Relaxed structures from a DFT study of these cases:
- WCl5 adsorbed on bare W(110)
- the reaction WCl5 → WCl4* + Cl* on bare W(110)

They can include metastable forms and reference structures, such as a clean host or a free molecule. Learned potentials proposed many of the starting structures, and made any amorphous part.

A slab (Cl5W65), relaxed in r2SCAN+rVV10 with the first 32 atoms held:
70
Lattice="10.9511 0 0 -3.6504 10.3248 0 0 0 25" pbc="T T F"
W 0.913 1.291 6
W 3.65 1.291 6
W 6.388 1.291 6
W 9.126 1.291 6
W 0 3.872 6
W 2.738 3.872 6
W 5.476 3.872 6
W 8.213 3.872 6
W -0.913 6.453 6
W 1.825 6.453 6
W 4.563 6.453 6
W 7.301 6.453 6
W -1.825 9.034 6
W 0.913 9.034 6
W 3.65 9.034 6
W 6.388 9.034 6
W 0 0 8.235
W 2.738 0 8.235
W 5.476 0 8.235
W 8.213 0 8.235
W -0.913 2.581 8.235
W 1.825 2.581 8.235
W 4.563 2.581 8.235
W 7.301 2.581 8.235
W -1.825 5.162 8.235
W 0.913 5.162 8.235
W 3.65 5.162 8.235
W 6.388 5.162 8.235
W -2.738 7.744 8.235
W 0 7.744 8.235
W 2.738 7.744 8.235
W 5.476 7.744 8.235
W 0.93 1.274 10.471
W 3.669 1.289 10.479
W 6.406 1.309 10.47
W 9.132 1.292 10.478
W 0 3.866 10.478
W 2.738 3.872 10.474
W 5.477 3.877 10.476
W 8.213 3.871 10.456
W -0.932 6.432 10.464
W 1.804 6.455 10.48
W 4.547 6.47 10.47
W 7.295 6.453 10.478
W -1.811 9.017 10.487
W 0.911 9.033 10.495
W 6.389 9.035 10.462
W 3.64 9.05 10.484
W 0.01 0.006 12.616
W -0.878 2.594 12.619
W 1.829 2.565 12.631
W 4.522 2.632 12.629
W 7.287 2.625 12.645
W 0.955 5.114 12.631
W 6.354 5.149 12.617
W 9.138 5.113 12.646
W 3.649 5.179 12.629
W 5.468 7.737 12.617
W 8.12 7.76 12.64
W 4.655 10.31 12.637
W 5.474 0.042 12.717
W 0 7.698 12.731
W 2.695 7.766 12.761
W -0.856 10.317 12.769
Cl 7.152 1.015 14.562
Cl -1.715 6.708 14.566
W 0.895 8.972 14.743
Cl 2.584 0.001 15.191
Cl 2.986 7.822 15.175
Cl 0.622 8.501 17.042

A slab (Cl5W65, net moment 0.7 μB), relaxed in r2SCAN+rVV10 with the first 32 atoms held:
70
Lattice="10.9511 0 0 -3.6504 10.3248 0 0 0 25" pbc="T T F"
W 0.913 1.291 6
W 3.65 1.291 6
W 6.388 1.291 6
W 9.126 1.291 6
W 0 3.872 6
W 2.738 3.872 6
W 5.476 3.872 6
W 8.213 3.872 6
W -0.913 6.453 6
W 1.825 6.453 6
W 4.563 6.453 6
W 7.301 6.453 6
W -1.825 9.034 6
W 0.913 9.034 6
W 3.65 9.034 6
W 6.388 9.034 6
W 0 0 8.235
W 2.738 0 8.235
W 5.476 0 8.235
W 8.213 0 8.235
W -0.913 2.581 8.235
W 1.825 2.581 8.235
W 4.563 2.581 8.235
W 7.301 2.581 8.235
W -1.825 5.162 8.235
W 0.913 5.162 8.235
W 3.65 5.162 8.235
W 6.388 5.162 8.235
W -2.738 7.744 8.235
W 0 7.744 8.235
W 2.738 7.744 8.235
W 5.476 7.744 8.235
W 0.895 1.282 10.468
W 3.652 1.286 10.479
W 6.39 1.289 10.47
W 9.117 1.304 10.468
W 2.722 3.844 10.464
W -0.007 3.872 10.48
W 5.457 3.881 10.495
W 8.193 3.885 10.483
W 1.834 6.439 10.483
W -0.918 6.455 10.476
W 4.559 6.453 10.482
W 7.286 6.467 10.484
W -1.813 9.033 10.466
W 0.931 9.025 10.473
W 3.667 9.024 10.481
W 6.396 9.045 10.458
W 0.024 0.034 12.58
W 8.211 0.057 12.611
W 4.613 2.517 12.636
W -0.908 2.613 12.637
W 1.787 2.585 12.644
W 7.296 2.597 12.631
W 0.851 5.193 12.626
W 9.106 5.167 12.634
W 0.003 7.748 12.628
W -2.701 7.756 12.623
W -0.894 10.306 12.618
W 1.822 10.317 12.621
W 3.611 5.17 12.725
W 5.514 7.801 12.693
W 6.361 5.205 12.776
W 2.774 7.72 12.772
Cl 3.271 3.299 14.521
W 4.393 6.436 14.904
Cl 5.846 8.318 15.1
Cl 6.371 5.049 15.239
Cl 2.552 8.031 15.193
Cl 3.588 5.527 16.875

A slab (Cl5W65), relaxed in r2SCAN+rVV10 with the first 32 atoms held:
70
Lattice="10.9511 0 0 -3.6504 10.3248 0 0 0 25" pbc="T T F"
W 0.913 1.291 6
W 3.65 1.291 6
W 6.388 1.291 6
W 9.126 1.291 6
W 0 3.872 6
W 2.738 3.872 6
W 5.476 3.872 6
W 8.213 3.872 6
W -0.913 6.453 6
W 1.825 6.453 6
W 4.563 6.453 6
W 7.301 6.453 6
W -1.825 9.034 6
W 0.913 9.034 6
W 3.65 9.034 6
W 6.388 9.034 6
W 0 0 8.235
W 2.738 0 8.235
W 5.476 0 8.235
W 8.213 0 8.235
W -0.913 2.581 8.235
W 1.825 2.581 8.235
W 4.563 2.581 8.235
W 7.301 2.581 8.235
W -1.825 5.162 8.235
W 0.913 5.162 8.235
W 3.65 5.162 8.235
W 6.388 5.162 8.235
W -2.738 7.744 8.235
W 0 7.744 8.235
W 2.738 7.744 8.235
W 5.476 7.744 8.235
W 0.904 1.279 10.464
W 3.641 1.279 10.472
W 6.38 1.294 10.481
W 9.117 1.304 10.461
W 0.005 3.872 10.484
W 2.737 3.856 10.487
W 5.466 3.88 10.476
W 8.207 3.879 10.48
W 1.825 6.44 10.483
W -0.899 6.451 10.471
W 4.58 6.463 10.489
W 7.318 6.469 10.454
W -1.824 9.034 10.476
W 0.921 9.024 10.475
W 3.648 9.036 10.495
W 6.377 9.041 10.487
W 0.008 0 12.627
W 5.438 0.008 12.637
W 10.041 2.548 12.602
W 0.021 7.74 12.639
W -2.739 7.763 12.62
W -0.925 10.315 12.606
W 8.197 0.058 12.671
W 4.55 2.532 12.685
W 1.813 2.551 12.664
W 7.326 2.578 12.675
W 3.662 5.149 12.715
W -1.785 5.16 12.653
W 0.855 5.188 12.677
W 6.384 5.218 12.671
W 5.535 7.724 12.673
W 2.715 7.76 12.669
Cl 2.07 4.204 14.63
Cl 4.218 8.666 14.551
Cl 7.591 4.204 14.744
W 5.098 4.314 14.711
Cl 4.887 1.961 15.197
Cl 4.656 5.669 16.505

A slab (Cl5W65, net moment 0.7 μB), relaxed in r2SCAN+rVV10 with the first 32 atoms held:
70
Lattice="10.9511 0 0 -3.6504 10.3248 0 0 0 25" pbc="T T F"
W 0.913 1.291 6
W 3.65 1.291 6
W 6.388 1.291 6
W 9.126 1.291 6
W 0 3.872 6
W 2.738 3.872 6
W 5.476 3.872 6
W 8.213 3.872 6
W -0.913 6.453 6
W 1.825 6.453 6
W 4.563 6.453 6
W 7.301 6.453 6
W -1.825 9.034 6
W 0.913 9.034 6
W 3.65 9.034 6
W 6.388 9.034 6
W 0 0 8.235
W 2.738 0 8.235
W 5.476 0 8.235
W 8.213 0 8.235
W -0.913 2.581 8.235
W 1.825 2.581 8.235
W 4.563 2.581 8.235
W 7.301 2.581 8.235
W -1.825 5.162 8.235
W 0.913 5.162 8.235
W 3.65 5.162 8.235
W 6.388 5.162 8.235
W -2.738 7.744 8.235
W 0 7.744 8.235
W 2.738 7.744 8.235
W 5.476 7.744 8.235
W 0.919 1.289 10.48
W 3.646 1.298 10.477
W 6.383 1.292 10.474
W 9.111 1.281 10.46
W -0.001 3.883 10.482
W 2.726 3.882 10.493
W 5.487 3.861 10.493
W 8.214 3.86 10.482
W 4.568 6.445 10.476
W -0.898 6.463 10.46
W 1.83 6.452 10.473
W 7.294 6.455 10.48
W -1.83 9.04 10.472
W 0.916 9.039 10.478
W 3.647 9.029 10.478
W 6.393 9.029 10.472
W 5.467 0.003 12.627
W 10.026 2.546 12.621
W 4.56 2.573 12.633
W -1.811 5.198 12.619
W 3.653 5.172 12.632
W 2.746 7.741 12.627
W 0.01 7.764 12.605
W 5.461 7.766 12.64
W -0.899 10.301 12.639
W 4.553 10.304 12.605
W 1.859 2.533 12.666
W 6.355 5.212 12.665
W -2.747 7.788 12.656
W 7.309 10.279 12.655
W 7.31 2.562 12.773
W 0.904 5.183 12.773
Cl 0.242 1.904 14.768
W -1.368 3.874 14.832
Cl 7.968 5.851 14.761
Cl 7.542 2.549 15.19
Cl 0.674 5.196 15.19
Cl -1.37 3.879 17.224

A slab (Cl5W65, net moment 0.6 μB), relaxed in r2SCAN+rVV10 with the first 32 atoms held:
70
Lattice="10.9511 0 0 -3.6504 10.3248 0 0 0 25" pbc="T T F"
W 0.913 1.291 6
W 3.65 1.291 6
W 6.388 1.291 6
W 9.126 1.291 6
W 0 3.872 6
W 2.738 3.872 6
W 5.476 3.872 6
W 8.213 3.872 6
W -0.913 6.453 6
W 1.825 6.453 6
W 4.563 6.453 6
W 7.301 6.453 6
W -1.825 9.034 6
W 0.913 9.034 6
W 3.65 9.034 6
W 6.388 9.034 6
W 0 0 8.235
W 2.738 0 8.235
W 5.476 0 8.235
W 8.213 0 8.235
W -0.913 2.581 8.235
W 1.825 2.581 8.235
W 4.563 2.581 8.235
W 7.301 2.581 8.235
W -1.825 5.162 8.235
W 0.913 5.162 8.235
W 3.65 5.162 8.235
W 6.388 5.162 8.235
W -2.738 7.744 8.235
W 0 7.744 8.235
W 2.738 7.744 8.235
W 5.476 7.744 8.235
W 0.911 1.271 10.474
W 3.658 1.286 10.458
W 6.374 1.3 10.484
W 9.131 1.281 10.488
W 0.008 3.866 10.466
W 2.757 3.879 10.474
W 5.49 3.895 10.457
W 8.227 3.864 10.467
W -0.901 6.443 10.467
W 1.837 6.451 10.489
W 4.556 6.465 10.481
W 7.303 6.451 10.489
W -1.842 9.013 10.456
W 0.899 9.044 10.483
W 3.629 9.049 10.492
W 6.374 9.037 10.481
W 8.207 0.002 12.639
W -0.912 2.588 12.634
W 1.828 2.578 12.643
W 7.341 2.587 12.62
W -1.8 5.146 12.638
W 0.907 5.159 12.633
W 6.421 5.173 12.598
W 0.01 7.703 12.619
W 2.735 7.749 12.64
W 8.216 7.71 12.6
W 5.461 7.754 12.636
W 4.593 2.616 12.662
W 3.645 5.184 12.682
W -0.935 10.283 12.659
W 7.276 10.323 12.681
W 5.415 0.043 12.82
W 3.389 1.464 14.81
Cl 4.491 3.77 14.887
Cl -2.09 9.979 14.868
Cl 1.395 2.872 15.033
Cl 5.378 0.071 15.252
Cl 3.313 1.49 17.185

A slab (Cl5W65), relaxed in r2SCAN+rVV10 with the first 32 atoms held:
70
Lattice="10.9511 0 0 -3.6504 10.3248 0 0 0 25" pbc="T T F"
W 0.913 1.291 6
W 3.65 1.291 6
W 6.388 1.291 6
W 9.126 1.291 6
W 0 3.872 6
W 2.738 3.872 6
W 5.476 3.872 6
W 8.213 3.872 6
W -0.913 6.453 6
W 1.825 6.453 6
W 4.563 6.453 6
W 7.301 6.453 6
W -1.825 9.034 6
W 0.913 9.034 6
W 3.65 9.034 6
W 6.388 9.034 6
W 0 0 8.235
W 2.738 0 8.235
W 5.476 0 8.235
W 8.213 0 8.235
W -0.913 2.581 8.235
W 1.825 2.581 8.235
W 4.563 2.581 8.235
W 7.301 2.581 8.235
W -1.825 5.162 8.235
W 0.913 5.162 8.235
W 3.65 5.162 8.235
W 6.388 5.162 8.235
W -2.738 7.744 8.235
W 0 7.744 8.235
W 2.738 7.744 8.235
W 5.476 7.744 8.235
W 0.907 1.266 10.446
W 3.636 1.292 10.479
W 6.374 1.302 10.485
W 9.12 1.292 10.469
W 0.003 3.852 10.472
W 2.736 3.869 10.497
W 5.472 3.887 10.5
W 8.206 3.877 10.484
W -0.9 6.445 10.48
W 1.838 6.452 10.488
W 4.582 6.467 10.473
W 7.302 6.466 10.464
W -1.821 9.02 10.463
W 0.906 9.035 10.474
W 3.653 9.037 10.478
W 6.397 9.037 10.467
W 8.209 0.019 12.623
W 10.011 2.583 12.639
W -1.823 5.169 12.607
W 8.202 7.726 12.62
W -0.009 7.771 12.633
W 2.696 7.806 12.643
W 1.87 10.32 12.614
W 7.284 10.312 12.596
W 1.749 2.543 12.653
W 7.355 2.524 12.667
W 6.407 5.149 12.674
W 3.614 5.17 12.741
W 5.508 7.708 12.652
W -0.891 10.3 12.656
W 4.522 2.633 12.78
W 0.898 5.168 12.77
Cl 6.218 3.475 14.603
Cl 4.04 7.03 14.57
Cl 3.187 1.53 14.72
W 2.403 3.906 14.682
Cl 0.797 5.533 15.271
Cl 3.45 4.031 16.778
